Relaxed structures from a DFT study of a vacancy of O in ZrSiO4 (I41/amd)

They can include metastable forms, forms that only their symmetry keeps from distorting, and reference structures, such as a clean host or a free molecule. Many lattices were held, and may come from another functional. Learned potentials proposed many of the starting structures, and made any amorphous part.

A supercell with the defect (119 O, 30 Si and 30 Zr atoms, charge -1, net moment 1 μB), relaxed in HSE06:
179
Lattice="-9.9342 3.3114 -8.982 3.3114 9.9342 8.982 9.9342 -3.3114 -8.982" pbc="T T T"
O -0.002 0.435 -16.797
Si -0.006 1.651 -15.717
O -1.224 1.646 -14.64
O 1.208 1.653 -14.636
Zr -3.314 1.614 -14.212
O 3.302 -0.441 -13.803
O 0 3.748 -13.139
Zr -0.003 1.654 -12.72
O -4.528 1.642 -12.311
O -2.096 1.643 -12.31
O 2.089 1.657 -12.299
O 2.096 4.969 -11.643
Zr 6.621 -1.651 -11.231
Si -3.312 1.644 -11.231
Si 3.312 1.657 -11.227
Zr 0.004 4.975 -11.213
O -0.007 0.447 -10.808
O -6.621 2.87 -10.812
O -0.002 2.881 -10.801
O -3.309 2.866 -10.157
O 3.313 7.062 -10.152
O 3.31 0.44 -10.148
O 3.311 2.875 -10.15
Si -0.001 1.661 -9.723
Si 6.619 1.653 -9.731
Zr -3.311 4.962 -9.726
Zr 3.324 4.969 -9.728
O 5.4 -1.655 -9.313
O 7.836 -1.655 -9.31
O -5.412 4.964 -9.312
O -1.213 5.003 -9.299
O 1.22 5.002 -9.3
O 5.418 4.966 -9.312
O -1.22 1.665 -8.651
O 1.221 1.663 -8.652
O 1.222 8.29 -8.663
O 5.404 1.653 -8.649
Si 6.617 -1.648 -8.235
Zr -3.307 1.649 -8.235
Zr 3.309 1.659 -8.231
Si -6.629 4.967 -8.233
Si 0.004 4.998 -8.21
Zr 3.312 8.274 -8.237
O 3.315 -0.439 -7.815
O -3.323 3.752 -7.821
O 3.327 3.753 -7.818
O -3.337 6.181 -7.821
O 3.34 6.183 -7.821
O 6.619 -0.44 -7.151
O -6.638 3.747 -7.159
O 6.645 3.745 -7.161
O 0.003 3.766 -7.169
O -6.636 6.187 -7.157
O 6.642 6.183 -7.162
O 0.002 6.23 -7.13
Zr 6.625 1.647 -6.732
Zr -0.001 1.707 -6.712
Si -3.341 4.967 -6.733
Si 3.343 4.97 -6.732
Zr 0 8.301 -6.729
O -4.534 1.658 -6.317
O -2.104 1.655 -6.32
O 2.105 1.654 -6.32
O 4.534 1.655 -6.314
O 8.719 1.651 -6.313
O -4.533 8.282 -6.319
O -2.103 8.267 -6.328
O 2.102 8.269 -6.326
O 4.531 8.28 -6.32
O -4.577 4.958 -5.674
O 4.579 4.958 -5.675
O 8.726 4.967 -5.659
O -2.164 4.984 -5.636
O 2.166 4.986 -5.635
Si -3.316 1.657 -5.241
Si 3.316 1.654 -5.237
Si 9.935 1.653 -5.234
Zr -6.632 4.968 -5.236
Zr 6.635 4.961 -5.239
Zr 0.001 5.085 -5.194
Si -3.313 8.276 -5.243
Si 3.312 8.278 -5.241
O 0 0.429 -4.81
O 6.626 0.422 -4.815
O -0.001 2.859 -4.827
O 6.633 2.86 -4.818
O -6.627 7.066 -4.819
O 6.623 7.06 -4.822
O 0 9.426 -4.83
O 3.313 0.433 -4.163
O -3.326 2.866 -4.156
O 3.325 2.864 -4.154
O 9.936 2.871 -4.157
O -3.334 7.064 -4.162
O 3.334 7.066 -4.16
O -3.306 9.496 -4.168
O 3.307 9.498 -4.165
Si 0.001 8.051 -3.863
Zr -3.305 4.968 -3.756
Zr 3.306 4.969 -3.756
Si 6.628 1.641 -3.74
Si -0.001 1.663 -3.747
Zr 9.938 4.969 -3.746
Si -6.619 8.283 -3.74
Si 6.614 8.276 -3.742
O -5.411 4.965 -3.326
O -1.233 4.984 -3.277
O 1.234 4.984 -3.277
O 5.41 4.96 -3.328
O 7.844 4.965 -3.322
O 5.411 1.647 -2.661
O 7.844 1.649 -2.659
O -1.217 1.653 -2.659
O 1.215 1.652 -2.66
O -1.205 8.224 -2.692
O 1.206 8.226 -2.69
O -5.402 8.284 -2.663
O 5.4 8.281 -2.663
O 7.833 8.275 -2.664
Zr -3.28 8.269 -2.257
Zr 3.279 8.275 -2.254
Zr 3.31 1.658 -2.245
Si 0 4.963 -2.228
Si 6.621 4.964 -2.248
O -3.318 3.745 -1.822
O 3.315 3.746 -1.821
O 9.936 3.759 -1.831
O -3.323 6.183 -1.822
O 3.324 6.187 -1.822
O 9.935 6.19 -1.832
O -3.303 10.371 -1.832
O 0.001 3.741 -1.154
O 6.622 3.747 -1.169
O 6.617 6.182 -1.171
O -0.001 10.367 -1.171
O 0 6.169 -1.137
Zr -0.003 1.654 -0.75
Si 3.312 4.968 -0.75
Si 9.934 4.976 -0.751
Zr 0.002 8.269 -0.799
Zr 6.611 8.279 -0.753
Si -3.308 11.587 -0.752
O 2.09 1.654 -0.331
O -2.084 8.277 -0.341
O 2.09 8.288 -0.336
O 4.524 8.29 -0.328
O -2.098 4.959 0.332
O 2.097 4.968 0.332
O 4.527 4.967 0.332
O 8.712 4.978 0.318
O -4.526 11.585 0.325
O -2.093 11.592 0.327
Zr 6.622 4.962 0.745
Si -3.297 8.275 0.744
Si 3.305 8.297 0.748
Zr -0.001 4.97 0.754
O -0.004 2.87 1.174
O 0.002 7.058 1.169
O 6.618 7.06 1.164
O -0.001 9.498 1.163
O 3.306 7.071 1.821
O 9.93 7.068 1.825
O 3.307 9.51 1.829
Zr 3.31 4.973 2.244
Si 0.004 8.28 2.235
Si 6.623 8.276 2.242
Zr -3.312 11.588 2.242
O 1.218 4.967 2.669
O 1.218 8.28 3.321
O 5.407 8.277 3.321
O 7.84 8.269 3.321
Zr 3.311 8.291 3.734
O 3.311 6.188 4.16
O -0.002 10.372 4.817
Zr 6.622 8.273 5.238
O 2.095 8.278 5.657
O 4.531 8.275 5.657
Si 3.313 8.278 6.733
O 3.316 9.494 7.812
